Relaxed surfaces of Y4Ga4Ba (Pmmn)

Miller indices refer to the conventional cell with roughly a = 4.3 Å, b = 4.1 Å, c = 28.1 Å. A slab's termination, or an adsorbate's site, needn't be the most stable one. Unless it was free, the lattice is the bulk crystal's, which may come from another functional.

A (001) slab (2 Ba, 8 Ga and 8 Y atoms, net moment 2.7 μB), relaxed in r2SCAN+rVV10:
18
Lattice="4.0721 0 0 0 4.2994 0 0 0 40.8131" pbc="T T F"
Ba 1.018 1.075 8.001
Y 3.054 3.225 10.819
Ga 1.018 1.075 11.471
Ga 3.054 1.075 13.094
Y 1.018 3.225 13.8
Y 3.054 1.075 16.183
Ga 1.018 3.225 16.902
Ga 3.054 3.225 18.503
Y 1.018 1.075 19.208
Y 3.054 3.225 21.605
Ga 1.018 1.075 22.311
Ga 3.054 1.075 23.911
Y 1.018 3.225 24.63
Y 3.054 1.075 27.013
Ga 1.018 3.225 27.72
Ga 3.054 3.225 29.343
Y 1.018 1.075 29.994
Ba 3.054 3.225 32.812

A (001) slab with Ba4 beyond the crystal's formula (6 Ba, 8 Ga and 8 Y atoms, net moment 2.2 μB), relaxed in r2SCAN+rVV10:
22
Lattice="4.0721 0 0 0 4.2994 0 0 0 53.8943" pbc="T T F"
Ba 1.018 1.075 7.182
Ba 3.054 3.225 10.717
Ba 1.018 1.075 14.383
Y 3.054 3.225 17.374
Ga 1.018 1.075 18
Ga 3.054 1.075 19.628
Y 1.018 3.225 20.342
Y 3.054 1.075 22.722
Ga 1.018 3.225 23.441
Ga 3.054 3.225 25.04
Y 1.018 1.075 25.751
Y 3.054 3.225 28.143
Ga 1.018 1.075 28.854
Ga 3.054 1.075 30.454
Y 1.018 3.225 31.173
Y 3.054 1.075 33.552
Ga 1.018 3.225 34.266
Ga 3.054 3.225 35.894
Y 1.018 1.075 36.52
Ba 3.054 3.225 39.511
Ba 1.018 1.075 43.177
Ba 3.054 3.225 46.713

A (001) slab with Ba beyond the crystal's formula (4 Ba, 12 Ga and 12 Y atoms, net moment 3.4 μB), relaxed in r2SCAN+rVV10:
28
Lattice="4.0721 0 0 0 4.2994 0 0 0 57.6075" pbc="T T F"
Ba 1.018 3.225 7.506
Y 3.054 1.075 10.312
Ga 1.018 3.225 10.971
Ga 3.054 3.225 12.595
Y 1.018 1.075 13.293
Y 3.054 3.225 15.689
Ga 1.018 1.075 16.398
Ga 3.054 1.075 17.997
Y 1.018 3.225 18.715
Y 3.054 1.075 21.091
Ga 1.018 3.225 21.806
Ga 3.054 3.225 23.445
Y 1.018 1.075 24.051
Ba 3.054 3.225 26.995
Ba 1.018 1.075 30.613
Y 3.054 3.225 33.556
Ga 1.018 1.075 34.162
Ga 3.054 1.075 35.801
Y 1.018 3.225 36.516
Y 3.054 1.075 38.892
Ga 1.018 3.225 39.611
Ga 3.054 3.225 41.209
Y 1.018 1.075 41.918
Y 3.054 3.225 44.314
Ga 1.018 1.075 45.012
Ga 3.054 1.075 46.636
Y 1.018 3.225 47.296
Ba 3.054 1.075 50.102

A (001) slab with Ba2 beyond the crystal's formula (4 Ba, 8 Ga and 8 Y atoms, net moment 2.2 μB), relaxed in r2SCAN+rVV10:
20
Lattice="4.0721 0 0 0 4.2994 0 0 0 47.9927" pbc="T T F"
Ba 3.054 3.225 7.887
Ba 1.018 1.075 11.429
Y 3.054 3.225 14.429
Ga 1.018 1.075 15.047
Ga 3.054 1.075 16.675
Y 1.018 3.225 17.393
Y 3.054 1.075 19.77
Ga 1.018 3.225 20.491
Ga 3.054 3.225 22.09
Y 1.018 1.075 22.8
Y 3.054 3.225 25.193
Ga 1.018 1.075 25.903
Ga 3.054 1.075 27.502
Y 1.018 3.225 28.223
Y 3.054 1.075 30.6
Ga 1.018 3.225 31.318
Ga 3.054 3.225 32.946
Y 1.018 1.075 33.564
Ba 3.054 3.225 36.563
Ba 1.018 1.075 40.106

A (001) slab with BaGa4Y2 beyond the crystal's formula (4 Ba, 16 Ga and 14 Y atoms, net moment 2.9 μB), relaxed in r2SCAN+rVV10:
34
Lattice="4.0721 0 0 0 4.2994 0 0 0 63.5144" pbc="T T F"
Ba 3.054 3.225 7.198
Ga 1.018 1.075 8.667
Ga 3.054 1.075 10.172
Y 1.018 3.225 10.832
Y 3.054 1.075 13.227
Ga 1.018 3.225 13.929
Ga 3.054 3.225 15.529
Y 1.018 1.075 16.251
Y 3.054 3.225 18.64
Ga 1.018 1.075 19.348
Ga 3.054 1.075 20.947
Y 1.018 3.225 21.67
Y 3.054 1.075 24.041
Ga 1.018 3.225 24.76
Ga 3.054 3.225 26.4
Y 1.018 1.075 26.997
Ba 3.054 3.225 29.958
Ba 1.018 1.075 33.556
Y 3.054 3.225 36.517
Ga 1.018 1.075 37.115
Ga 3.054 1.075 38.754
Y 1.018 3.225 39.473
Y 3.054 1.075 41.845
Ga 1.018 3.225 42.567
Ga 3.054 3.225 44.167
Y 1.018 1.075 44.874
Y 3.054 3.225 47.263
Ga 1.018 1.075 47.986
Ga 3.054 1.075 49.586
Y 1.018 3.225 50.288
Y 3.054 1.075 52.682
Ga 1.018 3.225 53.343
Ga 3.054 3.225 54.847
Ba 1.018 1.075 56.317
